Relaxed structures: Pm-3m FeCo(110) on Fm-3m SrF2(111)

5 cells of FeCo(110) on 4 of SrF2(111), with [1-10] along [10-1]; the film is strained by +2.1% and +0.0% in the plane and −1.2% along its normal. The learned potential PET-MAD placed the film on the substrate, for up to three pairs of terminations. DFT then relaxed up to 6 Å on each side of the interface, with the rest of the substrate held and the rest of the film rigid, and the same atoms of each slab alone.

The interface (30 Co, 48 F, 30 Fe and 24 Sr atoms), relaxed in r2SCAN+rVV10:
132
Lattice="4.0827 0 0 0 14.143 0 0 0 44.8" pbc="T T F"
F 0.004 0.002 7.165
F 2.046 3.538 7.165
F 0.004 7.074 7.165
F 2.046 10.609 7.165
Sr 2.043 1.178 7.981
Sr 0.002 4.714 7.981
Sr 2.043 8.249 7.981
Sr 0.002 11.785 7.981
F 0.004 2.357 8.819
F 2.045 5.893 8.819
F 0.004 9.428 8.819
F 2.045 12.964 8.819
F 2.043 1.18 10.457
F 0.001 4.716 10.457
F 2.043 8.252 10.457
F 0.001 11.787 10.457
Sr 4.081 2.357 11.297
Sr 2.039 5.893 11.297
Sr 4.081 9.429 11.297
Sr 2.039 12.965 11.297
F 0 0 12.133
F 2.041 3.536 12.133
F 0 7.072 12.133
F 2.041 10.607 12.133
F 0 2.357 13.8
F 2.041 5.893 13.8
F 0 9.429 13.8
F 2.041 12.964 13.8
Sr 0 0 14.634
Sr 2.041 3.536 14.634
Sr 0 7.072 14.634
Sr 2.041 10.607 14.634
F 2.041 1.179 15.467
F 0 4.714 15.467
F 2.041 8.25 15.467
F 0 11.786 15.467
F 0 0 17.134
F 2.041 3.536 17.134
F 0 7.072 17.134
F 2.041 10.607 17.134
Sr 2.041 1.179 17.967
Sr 0 4.714 17.967
Sr 2.041 8.25 17.967
Sr 0 11.786 17.967
F 0 2.357 18.8
F 2.041 5.893 18.8
F 0 9.429 18.8
F 2.041 12.964 18.8
F 2.041 1.179 20.467
F 0 4.714 20.467
F 2.041 8.25 20.467
F 0 11.786 20.467
Sr 0 2.343 21.285
Sr 2.04 5.896 21.268
Sr 4.08 9.428 21.31
Sr 2.042 12.968 21.323
F 2.041 3.533 22.082
F 4.081 7.083 22.099
F 2.036 10.61 22.191
F 0.002 14.116 22.163
F 0.003 2.282 23.74
F 2.036 5.944 23.705
F 4.07 9.381 23.831
F 2.044 13.002 23.852
Sr 2.039 3.569 24.522
Sr 4.076 7.009 24.58
Sr 0.008 0.011 24.686
Sr 2.028 10.596 24.669
F 4.077 4.68 25.125
F 4.065 11.765 25.392
F 2.063 1.329 25.537
F 2.026 8.052 25.588
Fe 2.125 1.715 27.627
Fe 2.127 7.466 27.651
Co 0.119 11.673 27.811
Co 0.087 3.205 27.915
Fe 2.127 4.629 27.873
Co 0.081 6.027 27.935
Co 0.07 8.891 27.947
Fe 2.131 13.114 27.899
Co 0.086 0.329 27.992
Fe 2.139 10.266 27.979
Co 2.131 0.379 29.834
Fe 0.088 1.794 29.799
Co 2.129 3.178 29.805
Fe 0.088 4.605 29.801
Co 2.131 6.042 29.815
Fe 0.09 7.435 29.797
Co 2.135 8.828 29.841
Fe 0.094 10.279 29.818
Fe 0.092 13.077 29.817
Co 2.133 11.691 29.854
Co 0.089 0.369 31.818
Fe 2.13 1.785 31.802
Co 0.089 3.197 31.817
Fe 2.13 4.607 31.79
Co 0.089 6.019 31.816
Fe 2.131 7.43 31.809
Co 0.09 8.849 31.819
Fe 2.132 10.257 31.817
Co 0.091 11.68 31.826
Fe 2.131 13.107 31.818
Co 2.131 0.365 33.793
Fe 0.089 1.779 33.793
Co 2.131 3.193 33.793
Fe 0.089 4.608 33.793
Co 2.131 6.022 33.793
Fe 0.089 7.436 33.793
Co 2.131 8.851 33.793
Fe 0.089 10.265 33.793
Co 2.131 11.679 33.793
Fe 0.089 13.094 33.793
Co 0.089 0.365 35.77
Fe 2.131 1.779 35.77
Co 0.089 3.193 35.77
Fe 2.131 4.608 35.77
Co 0.089 6.022 35.77
Fe 2.131 7.436 35.77
Co 0.089 8.851 35.77
Fe 2.131 10.265 35.77
Co 0.089 11.679 35.77
Fe 2.131 13.094 35.77
Co 2.131 0.365 37.746
Fe 0.089 1.779 37.746
Co 2.131 3.193 37.746
Fe 0.089 4.608 37.746
Co 2.131 6.022 37.746
Fe 0.089 7.436 37.746
Co 2.131 8.851 37.746
Fe 0.089 10.265 37.746
Co 2.131 11.679 37.746
Fe 0.089 13.094 37.746

The strained slab of Pm-3m FeCo(110) alone (30 Co and 30 Fe atoms), relaxed in r2SCAN+rVV10:
60
Lattice="4.0827 0 0 0 14.143 0 0 0 23.04" pbc="T T F"
Fe 2.081 1.746 6.544
Fe 2.081 4.574 6.544
Fe 2.081 7.403 6.544
Fe 2.081 10.232 6.544
Fe 2.081 13.06 6.544
Co 0.04 0.331 6.631
Co 0.04 3.16 6.631
Co 0.04 5.989 6.631
Co 0.04 8.817 6.631
Co 0.04 11.646 6.631
Co 2.083 0.331 8.54
Fe 0.041 1.746 8.514
Co 2.083 3.16 8.54
Fe 0.041 4.574 8.514
Co 2.083 5.989 8.54
Fe 0.041 7.403 8.514
Co 2.083 8.817 8.54
Fe 0.041 10.232 8.514
Co 2.083 11.646 8.54
Fe 0.041 13.06 8.514
Co 0.039 0.331 10.53
Fe 2.08 1.746 10.523
Co 0.039 3.16 10.53
Fe 2.08 4.574 10.523
Co 0.039 5.989 10.53
Fe 2.08 7.403 10.523
Co 0.039 8.817 10.53
Fe 2.08 10.232 10.523
Co 0.039 11.646 10.53
Fe 2.08 13.06 10.523
Co 2.081 0.331 12.508
Fe 0.04 1.746 12.508
Co 2.081 3.16 12.508
Fe 0.04 4.574 12.508
Co 2.081 5.989 12.508
Fe 0.04 7.403 12.508
Co 2.081 8.817 12.508
Fe 0.04 10.232 12.508
Co 2.081 11.646 12.508
Fe 0.04 13.06 12.508
Co 0.04 0.331 14.485
Fe 2.081 1.746 14.485
Co 0.04 3.16 14.485
Fe 2.081 4.574 14.485
Co 0.04 5.989 14.485
Fe 2.081 7.403 14.485
Co 0.04 8.817 14.485
Fe 2.081 10.232 14.485
Co 0.04 11.646 14.485
Fe 2.081 13.06 14.485
Co 2.081 0.331 16.461
Fe 0.04 1.746 16.461
Co 2.081 3.16 16.461
Fe 0.04 4.574 16.461
Co 2.081 5.989 16.461
Fe 0.04 7.403 16.461
Co 2.081 8.817 16.461
Fe 0.04 10.232 16.461
Co 2.081 11.646 16.461
Fe 0.04 13.06 16.461
